Relaxed point defects in PdCdSn2O6 (Cmmm)

Each is one defect in a periodic cell, named by the atoms that it adds and removes. Nearby atoms may have rearranged, and its site needn't be the most stable one. Unless it was free, the lattice is the bulk crystal's, which may come from another functional.

One interstitial H atom (Cd8HO48Pd8Sn16, charge -1), loosely relaxed in r2SCAN+rVV10:
81
Lattice="-7.4429 0 6.4349 -7.4429 0 -6.4349 0 -10.357 0" pbc="T T T"
Cd -7.464 -5.178 -6.414
Sn -5.587 -7.76 -4.829
O -7.451 -6.866 -4.835
O -7.451 -3.49 -4.836
Sn -5.588 -2.596 -4.828
O -8.93 -9.018 -3.218
O -6.046 -8.966 -3.246
O -9.7 -6.521 -3.223
O -5.215 -6.489 -3.236
Pd -11.159 -5.177 -3.22
Cd -7.416 -5.178 -3.228
O -5.215 -3.867 -3.235
O -9.7 -3.835 -3.222
O -6.051 -1.393 -3.247
O -8.931 -1.336 -3.218
Pd -7.465 0.001 -3.223
Cd -3.782 -0.001 -3.109
H -4.911 -10.355 -1.603
O -11.161 -8.676 -1.61
O -3.681 -8.388 -1.612
Sn -13.011 -7.766 -1.61
Sn -9.303 -7.761 -1.61
Sn -5.588 -7.761 -1.608
O -7.452 -6.847 -1.61
O -7.452 -3.509 -1.609
Sn -13.011 -2.589 -1.611
Sn -9.302 -2.594 -1.61
Sn -5.589 -2.594 -1.609
O -3.681 -1.967 -1.609
O -11.161 -1.678 -1.608
Cd -3.768 -10.353 -0.109
Cd -11.169 -10.355 0.021
Pd -7.466 -10.356 0.005
O -13.416 -9.016 -0.009
O -8.932 -9.019 0
O -6.056 -8.959 0.03
O -1.464 -9.009 -0.021
O -12.621 -6.519 -0.002
O -9.7 -6.52 0.003
O -5.214 -6.488 0.017
O -2.214 -6.477 0.033
Pd -11.159 -5.177 0.002
Cd -7.416 -5.178 0.009
Pd -3.72 -5.177 0.016
O -5.215 -3.866 0.018
O -2.213 -3.877 0.033
O -12.623 -3.837 -0.002
O -9.701 -3.832 0.005
O -6.049 -1.391 0.029
O -13.416 -1.339 -0.009
O -8.931 -1.337 -0.001
O -1.463 -1.347 -0.021
O -11.172 -8.684 1.635
O -3.73 -8.683 1.581
Sn -9.311 -7.778 1.617
Sn -5.588 -7.759 1.611
Sn -1.869 -7.778 1.599
O -7.452 -6.863 1.617
O -7.451 -3.49 1.617
Sn -9.311 -2.576 1.619
Sn -5.588 -2.594 1.612
Sn -1.868 -2.577 1.6
O -11.173 -1.671 1.635
O -3.73 -1.671 1.582
Pd -7.445 -10.355 3.225
O -8.903 -9.006 3.237
O -5.974 -9.016 3.225
O -9.656 -6.476 3.183
O -5.181 -6.517 3.217
Pd -11.163 -5.178 3.198
Cd -7.465 -5.177 3.196
O -9.658 -3.878 3.183
O -5.18 -3.838 3.218
O -8.905 -1.346 3.237
O -5.973 -1.337 3.225
Cd -3.729 0.001 3.194
Sn -9.27 -7.7 4.825
O -7.414 -6.834 4.827
O -7.414 -3.52 4.826
Sn -9.27 -2.654 4.824
Pd -7.445 0.001 6.424

One interstitial H atom (Cd16HO96Pd16Sn32, charge +1), relaxed in r2SCAN+rVV10:
161
Lattice="0 0 12.8698 -7.4429 -10.357 6.4349 7.4429 -10.357 6.4349" pbc="T T T"
H 0.001 0 1.607
O -2.246 -3.841 3.217
O 2.247 -3.841 3.217
Pd 0 -0.001 3.259
Sn -1.86 -7.767 4.826
Sn 1.86 -7.767 4.826
O 0.001 -6.866 4.828
O 0 -3.493 4.825
Sn -1.866 -2.606 4.835
Sn 1.867 -2.606 4.835
Pd 0 -10.357 6.436
O -5.98 -9.025 6.424
O -1.472 -9.021 6.436
O 1.474 -9.022 6.436
O 5.982 -9.023 6.424
O -2.255 -6.518 6.436
O 2.256 -6.517 6.436
Pd -3.722 -5.181 6.438
Cd 0 -5.183 6.438
Pd 3.723 -5.18 6.438
O -2.25 -3.847 6.443
O 2.25 -3.846 6.443
Pd 0 -0.001 6.411
Sn -1.861 -12.946 8.043
Sn 1.861 -12.946 8.043
O -3.734 -12.04 8.043
O 3.734 -12.041 8.043
O -3.733 -8.674 8.043
O 3.734 -8.674 8.043
Sn -1.86 -7.768 8.043
Sn 1.861 -7.768 8.043
O 0 -6.868 8.043
O 0 -3.487 8.044
Sn -1.857 -2.586 8.044
Sn 1.857 -2.586 8.044
Cd 0 -15.531 9.648
Pd -3.722 -5.18 9.649
Cd 0 -5.183 9.649
Pd 3.723 -5.18 9.649
O -2.25 -3.847 9.645
O 2.25 -3.846 9.645
O -2.255 -14.197 9.651
O 2.256 -14.196 9.651
O -5.981 -11.691 9.663
O -1.473 -11.692 9.65
O 1.473 -11.693 9.65
O 5.981 -11.69 9.663
Cd -3.694 -10.357 9.657
Pd 0 -10.357 9.65
Cd 3.695 -10.357 9.657
O -5.98 -9.025 9.663
O -1.473 -9.021 9.651
O 1.474 -9.022 9.651
O 5.982 -9.024 9.663
O -2.255 -6.518 9.65
O 2.256 -6.517 9.65
Pd 0 0 9.674
Sn -1.866 -18.108 11.251
Sn 1.867 -18.108 11.251
O 0 -17.222 11.262
O 0 -13.849 11.258
Sn -1.86 -12.947 11.261
Sn 1.86 -12.947 11.261
O -3.727 -12.047 11.257
O 3.727 -12.048 11.257
O -3.727 -8.666 11.257
O 3.727 -8.667 11.257
Sn -1.86 -7.767 11.261
Sn 1.86 -7.767 11.261
O 0 -6.866 11.258
O 0 -3.492 11.262
Sn -1.866 -2.606 11.252
Sn 1.867 -2.606 11.252
Pd 0 0 12.825
O -2.246 -16.873 12.87
O 2.246 -16.873 12.87
Cd 0 -15.529 12.869
O -2.253 -14.2 12.87
O 2.253 -14.2 12.87
O -5.978 -11.692 12.86
O -1.473 -11.693 12.868
O 1.473 -11.694 12.868
O 5.978 -11.692 12.86
Cd -3.711 -10.357 12.869
Pd 0 -10.357 12.869
Cd 3.712 -10.357 12.869
O -5.978 -9.023 12.861
O -1.472 -9.021 12.869
O 1.473 -9.021 12.869
O 5.979 -9.023 12.861
O -2.252 -6.515 12.869
O 2.253 -6.514 12.869
Pd -3.72 -5.177 12.872
Cd 0 -5.185 12.869
Pd 3.721 -5.177 12.872
O -2.246 -3.841 12.871
O 2.247 -3.841 12.871
Sn -1.865 -18.116 14.478
Sn 1.865 -18.116 14.478
O 0 -17.238 14.478
O 0 -13.849 14.478
Sn -1.862 -12.946 14.478
Sn 1.862 -12.946 14.478
O -3.728 -12.044 14.478
O 3.728 -12.044 14.478
O -3.727 -8.67 14.478
O 3.728 -8.67 14.478
Sn -5.586 -7.771 14.478
Sn -1.862 -7.768 14.478
Sn 1.862 -7.768 14.478
Sn 5.586 -7.772 14.478
O 0 -6.865 14.478
O 0 -3.476 14.478
Sn -1.865 -2.599 14.478
Sn 1.866 -2.599 14.478
O -2.246 -16.874 16.085
O 2.246 -16.873 16.085
Cd 0 -15.529 16.087
O -2.253 -14.2 16.087
O 2.253 -14.199 16.087
O -5.978 -11.692 16.096
O -1.473 -11.693 16.087
O 1.473 -11.693 16.087
O 5.978 -11.691 16.095
Cd -3.711 -10.357 16.087
Pd 0 -10.357 16.087
Cd 3.712 -10.357 16.087
O -5.978 -9.023 16.096
O -1.472 -9.021 16.088
O 1.473 -9.021 16.088
O 5.979 -9.023 16.096
O -2.253 -6.515 16.086
O 2.253 -6.514 16.086
Pd -3.72 -5.177 16.083
Cd 0 -5.185 16.088
Pd 3.721 -5.177 16.083
Sn -1.866 -18.108 17.704
Sn 1.867 -18.109 17.704
O 0 -17.222 17.694
O 0 -13.849 17.698
Sn -1.86 -12.947 17.696
Sn 1.86 -12.947 17.696
O -3.727 -12.047 17.699
O 3.727 -12.048 17.699
O -3.727 -8.666 17.699
O 3.728 -8.666 17.699
O -2.25 -16.868 19.311
O 2.25 -16.867 19.311
Cd 0 -15.531 19.307
O -2.255 -14.197 19.306
O 2.255 -14.196 19.306
O -5.981 -11.691 19.293
O -1.473 -11.692 19.305
O 1.473 -11.693 19.305
O 5.981 -11.69 19.293
Cd -3.694 -10.357 19.299
Cd 3.695 -10.357 19.299
O 0 -17.227 20.912
O 0 -13.846 20.913
O -2.25 -16.868 22.513
O 2.25 -16.868 22.513

One interstitial H atom (Cd8HO48Pd8Sn16, charge +1), loosely relaxed in HSE06:
81
Lattice="-7.4429 0 6.4349 -7.4429 0 -6.4349 0 -10.357 0" pbc="T T T"
H -7.44 -10.346 -4.83
O -7.44 -6.864 -4.829
O -7.441 -3.47 -4.828
Pd -7.44 -10.345 -3.185
O -8.879 -9.001 -3.211
O -6 -9.003 -3.211
O -9.705 -6.518 -3.221
O -5.175 -6.518 -3.22
Cd -7.442 -5.167 -3.219
O -9.707 -3.813 -3.218
O -5.174 -3.814 -3.218
O -8.88 -1.33 -3.212
O -6.002 -1.33 -3.212
O -11.161 -8.659 -1.612
O -3.718 -8.658 -1.612
Sn -9.306 -7.741 -1.603
Sn -5.574 -7.741 -1.603
O -7.44 -6.849 -1.61
O -7.441 -3.484 -1.61
Sn -9.306 -2.591 -1.603
Sn -5.575 -2.592 -1.603
O -11.163 -1.675 -1.611
O -3.72 -1.675 -1.611
Cd -11.125 -10.345 -0.007
Pd -7.44 -10.344 -0.015
Cd -3.754 -10.345 -0.007
O -13.444 -9.003 -0.01
O -8.892 -9 -0.007
O -5.989 -9 -0.007
O -1.436 -9.002 -0.011
O -12.617 -6.52 -0.004
O -9.712 -6.514 0.003
O -5.168 -6.514 0.003
O -2.263 -6.519 -0.004
Pd -11.165 -5.167 0
Cd -7.441 -5.167 0.003
Pd -3.716 -5.166 0.001
O -12.619 -3.815 -0.002
O -9.713 -3.818 0.005
O -5.169 -3.818 0.005
O -2.263 -3.814 -0.002
O -13.445 -1.331 -0.011
O -8.892 -1.332 -0.008
O -5.99 -1.333 -0.008
O -1.437 -1.33 -0.011
O -11.167 -8.668 1.605
O -3.714 -8.668 1.606
Sn -9.3 -7.755 1.606
Sn -5.58 -7.755 1.606
Sn -13.015 -7.746 1.606
Sn -1.866 -7.747 1.606
O -7.44 -6.857 1.606
O -7.441 -3.477 1.606
Sn -13.015 -2.588 1.607
Sn -9.301 -2.578 1.607
Sn -5.581 -2.578 1.606
Sn -1.866 -2.587 1.607
O -11.167 -1.666 1.606
O -3.714 -1.667 1.606
Cd -11.13 -10.346 3.219
Pd -7.441 -10.345 3.221
Cd -3.759 -10.346 3.219
O -8.892 -9 3.22
O -5.988 -9.001 3.22
O -9.712 -6.515 3.207
O -5.167 -6.516 3.207
Pd -11.164 -5.166 3.212
Cd -7.441 -5.166 3.209
Pd -3.717 -5.166 3.211
O -9.712 -3.818 3.209
O -5.17 -3.819 3.209
O -8.893 -1.332 3.219
O -5.989 -1.333 3.219
Sn -9.306 -7.741 4.815
Sn -5.575 -7.742 4.815
O -7.44 -6.849 4.82
O -7.441 -3.484 4.821
Sn -9.306 -2.591 4.816
Sn -5.576 -2.592 4.816
Pd -7.441 -10.345 6.393
Cd -7.442 -5.168 6.431

One interstitial H atom (Cd8HO48Pd8Sn16, atomic moments summing to 1 μB), relaxed in HSE06:
81
Lattice="-7.4429 0 6.4349 -7.4429 0 -6.4349 0 -10.357 0" pbc="T T T"
Cd -7.441 -5.167 -6.428
O -7.44 -6.861 -4.824
O -7.44 -3.472 -4.824
H -7.441 -10.346 -4.698
Cd -11.115 -10.346 -3.221
Cd -3.77 -10.345 -3.221
O -8.997 -8.96 -3.213
O -5.883 -8.961 -3.213
O -9.723 -6.484 -3.228
O -5.157 -6.485 -3.228
Cd -7.441 -5.166 -3.226
O -9.723 -3.847 -3.226
O -5.157 -3.847 -3.226
O -8.997 -1.372 -3.214
O -5.884 -1.373 -3.214
Pd -7.44 -10.345 -3.135
O -11.183 -8.651 -1.594
O -3.696 -8.651 -1.594
Sn -9.321 -7.73 -1.62
Sn -5.558 -7.729 -1.62
O -7.44 -6.848 -1.623
O -7.44 -3.486 -1.622
Sn -9.321 -2.603 -1.62
Sn -5.559 -2.603 -1.62
O -11.184 -1.683 -1.594
O -3.697 -1.683 -1.594
Cd -11.133 -10.345 -0.012
Pd -7.44 -10.344 -0.045
Cd -3.744 -10.345 -0.012
O -13.443 -8.994 -0.001
O -8.886 -8.994 -0.027
O -5.994 -8.995 -0.027
O -1.437 -8.993 -0.001
O -12.62 -6.512 -0.004
O -9.707 -6.509 -0.003
O -5.172 -6.509 -0.003
O -2.259 -6.512 -0.004
Pd -11.164 -5.166 -0.002
Cd -7.44 -5.167 -0.016
Pd -3.715 -5.166 -0.003
O -12.621 -3.821 -0.003
O -9.708 -3.822 -0.002
O -5.173 -3.823 -0.002
O -2.259 -3.82 -0.003
O -13.443 -1.339 -0.002
O -8.886 -1.337 -0.028
O -5.994 -1.338 -0.028
O -1.437 -1.338 -0.003
O -11.143 -8.66 1.581
O -3.737 -8.661 1.58
Sn -9.293 -7.761 1.598
Sn -5.586 -7.761 1.597
Sn -13.004 -7.742 1.612
Sn -1.876 -7.742 1.612
O -7.44 -6.854 1.592
O -7.44 -3.48 1.59
Sn -13.004 -2.591 1.612
Sn -9.293 -2.572 1.598
Sn -5.587 -2.572 1.598
Sn -1.876 -2.591 1.612
O -11.143 -1.673 1.581
O -3.737 -1.673 1.58
Pd -7.44 -10.345 3.215
O -8.884 -8.996 3.213
O -5.995 -8.997 3.213
O -9.687 -6.516 3.205
O -5.192 -6.517 3.205
Pd -11.139 -5.166 3.206
Cd -7.44 -5.166 3.206
Pd -3.74 -5.166 3.206
O -9.687 -3.816 3.206
O -5.193 -3.816 3.206
O -8.885 -1.336 3.212
O -5.994 -1.336 3.212
Sn -9.296 -7.75 4.819
Sn -5.584 -7.75 4.819
O -7.44 -6.845 4.826
O -7.44 -3.488 4.826
Sn -9.296 -2.582 4.818
Sn -5.584 -2.583 4.819
Pd -7.44 -10.344 6.423

One interstitial H atom (Cd8HO48Pd8Sn16, charge -1), relaxed in HSE06:
81
Lattice="-7.4429 0 6.4349 -7.4429 0 -6.4349 0 -10.357 0" pbc="T T T"
Sn -5.587 -7.759 -4.827
O -7.45 -6.861 -4.835
O -7.45 -3.494 -4.835
Sn -5.587 -2.596 -4.828
O -8.916 -9.006 -3.217
O -6.066 -8.952 -3.242
O -9.717 -6.531 -3.22
O -5.201 -6.496 -3.241
Pd -11.161 -5.176 -3.218
Cd -7.409 -5.177 -3.225
O -5.201 -3.857 -3.24
O -9.717 -3.823 -3.219
O -6.069 -1.406 -3.243
O -8.916 -1.349 -3.218
Pd -7.468 0.001 -3.231
Cd -3.776 -0.001 -3.116
H -4.902 -10.356 -1.602
O -11.163 -8.679 -1.61
O -3.679 -8.375 -1.611
Sn -13.015 -7.768 -1.609
Sn -9.304 -7.759 -1.609
Sn -5.582 -7.755 -1.61
O -7.452 -6.848 -1.611
O -7.452 -3.506 -1.61
Sn -13.014 -2.587 -1.607
Sn -9.305 -2.595 -1.608
Sn -5.582 -2.6 -1.608
O -3.679 -1.98 -1.609
O -11.163 -1.676 -1.609
Cd -3.761 -10.355 -0.102
Cd -11.17 -10.355 0.023
Pd -7.469 -10.355 0.013
O -13.434 -9.004 -0.006
O -8.917 -9.006 -0.001
O -1.448 -8.994 -0.019
O -6.072 -8.947 0.024
O -12.607 -6.531 -0.003
O -9.716 -6.531 0.001
O -5.201 -6.497 0.02
O -2.227 -6.485 0.035
Pd -11.16 -5.178 -0.001
Cd -7.41 -5.177 0.006
Pd -3.72 -5.178 0.025
Cd -0.025 -5.177 0.021
O -5.201 -3.859 0.021
O -2.227 -3.871 0.036
O -12.608 -3.826 -0.002
O -9.717 -3.824 0.002
O -6.069 -1.404 0.023
O -1.447 -1.36 -0.02
O -13.435 -1.349 -0.007
O -8.916 -1.348 -0.002
O -11.171 -8.682 1.632
O -3.728 -8.682 1.585
Sn -9.31 -7.772 1.616
Sn -5.588 -7.758 1.608
Sn -1.867 -7.772 1.6
O -7.45 -6.86 1.617
O -7.45 -3.494 1.617
Sn -9.311 -2.582 1.614
Sn -5.587 -2.596 1.606
Sn -1.867 -2.583 1.599
O -11.172 -1.672 1.631
O -3.728 -1.673 1.586
Pd -7.446 -10.356 3.233
O -8.888 -8.993 3.236
O -5.991 -9.004 3.223
O -9.67 -6.484 3.18
O -5.164 -6.53 3.219
Pd -11.163 -5.177 3.193
Cd -7.468 -5.177 3.195
O -9.67 -3.869 3.18
O -5.164 -3.822 3.22
O -8.889 -1.361 3.235
O -5.99 -1.351 3.223
Cd -3.729 0.001 3.193
Sn -9.274 -7.695 4.825
O -7.417 -6.833 4.826
O -7.417 -3.521 4.825
Sn -9.274 -2.659 4.826
Pd -7.447 -10.355 6.42
